Relaxed surfaces of CsAlHg2Se4 (P3121)

Miller indices refer to the conventional cell with roughly a = 6.8 Å, c = 19.3 Å. A slab's termination, or an adsorbate's site, needn't be the most stable one. Unless it was free, the lattice is the bulk crystal's, which may come from another functional.

A (0001) slab (6 Al, 6 Cs, 12 Hg and 24 Se atoms), relaxed in r2SCAN with the first 22 atoms held:
48
Lattice="6.8398 0 0 0 11.847 0 0 0 35.3575" pbc="T T F"
Se 6.517 5.875 13.326
Se 3.097 11.799 13.326
Cs 1.828 3.165 14.516
Cs 5.248 9.089 14.516
Se 5.25 2.658 15.706
Se 1.83 8.581 15.706
Hg 5.365 4.978 16.636
Hg 1.945 10.901 16.636
Se 1.562 5.217 17.606
Se 4.982 11.14 17.606
Al 5.984 1.483 17.679
Al 2.564 7.407 17.679
Se 1.541 1.256 17.751
Se 4.961 7.179 17.751
Hg 3.266 3.766 18.722
Hg 6.686 9.69 18.722
Se 5.333 2.706 19.652
Se 1.913 8.629 19.652
Cs 3.185 0 20.842
Cs 6.605 5.923 20.842
Se 1.913 3.218 22.032
Se 5.333 9.141 22.032
Cs 1.756 8.625 8.41
Se 3.085 0.022 9.37
Se 6.507 5.843 9.363
Hg 1.571 4.624 10.433
Hg 5.034 10.744 10.422
Se 0.286 1.943 11.212
Al 5.141 5.878 11.337
Se 3.753 7.863 11.283
Al 1.71 0.014 11.354
Se 0.304 9.89 11.441
Se 3.722 3.954 11.513
Hg 5.009 1.309 12.396
Hg 1.654 7.102 12.416
Hg 6.656 2.173 22.909
Hg 3.246 8.118 22.998
Se 1.537 10.588 23.817
Al 2.569 4.468 23.999
Se 4.977 4.681 23.963
Al 5.999 10.323 24.023
Se 5.004 0.7 24.079
Se 1.575 6.634 24.133
Hg 1.966 0.936 24.884
Hg 5.359 6.951 24.974
Se 1.921 3.193 25.974
Se 5.27 9.206 25.993
Cs 5.343 2.769 26.993

A (10-12) slab (9 Al, 9 Cs, 18 Hg and 36 Se atoms), relaxed in r2SCAN:
72
Lattice="6.8398 0 0 0 22.3717 0 0 0 31.0753" pbc="T T F"
Se 1.143 12.716 8.005
Se 4.766 10.309 8.499
Se 0.408 20.029 8.77
Al 5.997 12.197 8.994
Cs 2.067 0.797 9.133
Se 1.901 5.086 9.101
Se 3.225 17.473 9.399
Hg 2.583 11.172 9.567
Hg 0.018 3.683 9.849
Hg 5.266 20.557 10.155
Se 5.311 1.813 10.428
Cs 6.638 7.923 10.415
Al 1.812 19.065 10.484
Se 5.082 13.597 10.667
Hg 5.139 17.561 10.976
Hg 3.373 4.795 11.099
Cs 1.668 14.703 11.309
Se 3.198 20.79 11.54
Se 1.392 10.929 11.895
Hg 5.141 11.528 12.073
Se 0.398 18.134 12.221
Al 5.96 2.596 12.631
Se 5.382 4.963 12.567
Se 1.528 2.576 12.728
Se 4.761 9.37 13.246
Se 1.749 7.147 13.405
Al 2.383 9.475 13.494
Se 3.757 16.603 13.815
Hg 1.892 0.425 13.972
Se 4.911 1.371 14.366
Se 6.554 14.007 14.446
Cs 5.119 19.982 14.614
Hg 6.58 7.402 14.85
Hg 1.655 17.162 15.057
Cs 3.127 4.459 15.538
Al 5.159 15.644 15.538
Se 1.692 20.834 15.481
Se 1.692 10.455 15.594
Hg 1.655 14.127 16.019
Hg 6.58 1.515 16.225
Cs 5.119 11.307 16.462
Se 6.554 17.282 16.63
Se 4.911 7.546 16.709
Hg 1.892 8.492 17.104
Se 3.757 14.685 17.26
Al 2.383 21.813 17.581
Se 1.749 1.77 17.67
Se 4.761 21.919 17.83
Se 1.528 6.341 18.347
Al 5.96 6.321 18.445
Se 5.382 3.955 18.509
Se 0.398 13.155 18.854
Hg 5.141 19.761 19.002
Se 1.392 20.36 19.18
Se 3.198 10.499 19.535
Cs 1.668 16.586 19.767
Hg 3.373 4.122 19.976
Hg 5.139 13.728 20.099
Se 5.082 17.691 20.408
Se 5.311 7.104 20.648
Al 1.812 12.224 20.591
Cs 6.638 0.995 20.66
Hg 5.266 10.732 20.921
Hg 0.018 5.234 21.226
Hg 2.583 20.116 21.509
Se 3.225 13.816 21.676
Cs 2.067 8.12 21.942
Se 1.901 3.831 21.975
Al 5.997 19.092 22.081
Se 0.408 11.26 22.306
Se 4.766 20.98 22.577
Se 1.143 18.573 23.07

A (0001) slab (3 Al, 3 Cs, 6 Hg and 12 Se atoms), relaxed in r2SCAN with the first 10 atoms held:
24
Lattice="6.8398 0 0 -3.4199 5.9235 0 0 0 34.1674" pbc="T T F"
Cs 1.828 3.165 13.326
Se 5.25 2.658 14.516
Hg -1.475 4.978 15.445
Se 1.562 5.217 16.416
Al -0.856 1.483 16.489
Se 1.541 1.256 16.561
Hg 3.266 3.766 17.532
Se -1.507 2.706 18.461
Cs 3.185 0 19.652
Se 1.913 3.218 20.842
Se -0.322 5.882 8.4
Hg 1.587 4.599 9.312
Se 0.271 1.829 10.19
Se 3.735 3.813 10.32
Al -1.751 5.801 10.316
Hg 4.957 1.145 11.253
Se -0.385 5.827 12.332
Hg -0.41 2.296 21.406
Se -1.991 4.762 22.601
Al 2.458 4.531 22.757
Se 4.902 0.797 22.858
Hg 1.918 1.125 23.571
Se 1.846 3.368 24.791
Cs -1.554 2.924 25.597

A (01-12) slab (9 Al, 9 Cs, 18 Hg and 36 Se atoms), relaxed in r2SCAN with the first 34 atoms held:
72
Lattice="6.8398 0 0 0 22.3717 0 0 0 31.8533" pbc="T T F"
Se 0.317 3.784 12.528
Se 1.913 16.311 12.567
Hg 1.945 20.073 12.897
Hg 6.686 17.661 12.974
Se 1.562 11.499 13.215
Se 4.982 19.376 13.614
Hg 5.365 10.802 13.931
Hg 3.266 13.213 13.854
Se 3.737 4.719 14.3
Hg 1.628 6.063 14.346
Se 5.333 14.563 14.261
Se 6.517 7.519 14.923
Cs 1.828 1.676 15.262
Se 1.541 20.292 15.355
Se 5.25 0.398 15.462
Al 5.984 20.474 15.51
Al 5.133 5.82 15.927
Cs 3.185 17.006 15.927
Al 5.984 13.537 16.343
Se 5.25 11.242 16.392
Se 1.541 13.719 16.498
Cs 1.828 9.963 16.591
Se 6.517 4.121 16.931
Hg 1.628 5.577 17.507
Se 3.737 6.921 17.553
Se 5.333 19.448 17.592
Hg 5.365 0.838 17.922
Hg 3.266 20.798 17.999
Se 4.982 14.635 18.24
Se 1.562 0.141 18.639
Hg 6.686 16.35 18.879
Hg 1.945 13.939 18.956
Se 0.317 7.856 19.325
Se 1.913 17.7 19.286
Se 5.406 8.284 7.601
Hg 0.139 9.861 8.694
Se 0.329 1.619 9.198
Hg 3.501 8.357 9.153
Se 2.012 11.435 9.192
Hg 5.127 2.999 9.412
Se 3.117 4.381 9.819
Cs 5.461 20.861 10.07
Se 5.189 17.121 10.367
Se 2.065 19.648 10.448
Al 1.719 2.699 10.838
Cs 6.566 13.853 10.786
Se 1.932 8.16 11.109
Al 3.142 17.656 11.1
Al 2.585 10.466 11.319
Se 5 10.591 11.472
Cs 5.413 6.733 11.588
Se 3.112 0.971 11.842
Hg 5.052 2.418 12.487
Hg 5.052 9.222 19.367
Se 3.112 10.668 20.011
Cs 5.413 4.906 20.265
Se 5 1.048 20.381
Al 2.585 1.174 20.534
Se 1.932 3.479 20.745
Al 3.142 16.355 20.753
Al 1.719 8.94 21.015
Cs 6.566 20.158 21.067
Se 2.065 14.363 21.405
Se 5.189 16.89 21.486
Cs 5.461 13.151 21.783
Se 3.117 7.259 22.035
Hg 5.127 8.64 22.442
Se 2.012 0.205 22.661
Hg 3.501 3.282 22.7
Se 0.329 10.021 22.656
Hg 0.139 1.779 23.159
Se 5.406 3.356 24.252

A (01-13) slab (9 Al, 9 Cs, 18 Hg and 36 Se atoms), relaxed in r2SCAN with the first 34 atoms held:
72
Lattice="6.8398 0 0 -3.4199 25.9987 0 0 0 30.3833" pbc="T T F"
Hg 5.048 10.34 12.514
Hg 5.365 1.855 12.708
Se 0.317 9.012 12.728
Se 3.097 11.879 12.798
Al 2.564 18.059 13.029
Se -1.879 18.267 13.145
Se 1.913 24.099 13.111
Hg -0.154 25.503 13.25
Se 1.562 1.31 13.546
Se 1.83 15.816 13.52
Cs -1.592 14.6 13.963
Al 1.713 10.406 14.111
Cs 5.248 6.212 14.26
Se 1.83 4.997 14.703
Se 1.562 19.503 14.677
Hg 3.266 21.309 14.973
Se 4.961 2.546 15.077
Se -1.507 22.712 15.111
Al 2.564 2.754 15.194
Se 3.097 8.933 15.425
Se 0.317 11.801 15.494
Hg -1.475 18.957 15.515
Hg 5.048 10.473 15.709
Cs 3.185 25.43 16.273
Hg 1.628 14.388 16.838
Hg 1.945 5.904 17.032
Se 3.737 13.061 17.052
Se -0.323 15.928 17.122
Se 1.913 2.15 17.435
Al -0.856 22.107 17.352
Se 1.541 22.316 17.469
Hg -0.154 3.553 17.573
Se -1.59 19.865 17.843
Se 4.982 5.359 17.87
Se 3.879 4.733 8.322
Hg 1.821 6.108 8.282
Se -0.18 7.546 8.412
Se 1.687 14.073 8.941
Cs 2.037 10.41 9.466
Al -0.518 13.622 9.628
Cs 2.007 1.995 9.701
Al 5.231 6.135 9.736
Se -1.356 11.552 9.702
Se -1.784 15.526 10.224
Se 5.457 0.941 10.395
Hg 0.073 17.135 10.586
Se 2.028 18.65 10.775
Se -1.651 24.443 10.832
Se -0.22 4.71 11.15
Se 3.839 7.58 11.118
Hg 2.194 14.819 11.253
Hg 1.694 6.323 11.396
Al 3.137 25.126 11.409
Cs -0.266 21.292 11.825
Cs 1.841 18.624 18.358
Cs 1.959 10.349 18.514
Al -1.71 14.463 18.484
Se -1.92 23.191 19.314
Hg 2.307 23.933 19.259
Se 1.597 6.513 19.435
Se 5.365 8.966 19.479
Al -0.815 6.663 19.597
Se -0.31 13.028 19.839
Hg -0.424 25.083 19.791
Se 3.742 15.86 19.878
Hg 1.706 14.456 19.95
Se 5.127 0.186 20.343
Cs 3.22 3.472 20.564
Hg 0.181 9.131 21.35
Se 5.449 5.976 21.831
Hg 3.622 7.672 22.06
Se 2.065 9.411 22.897
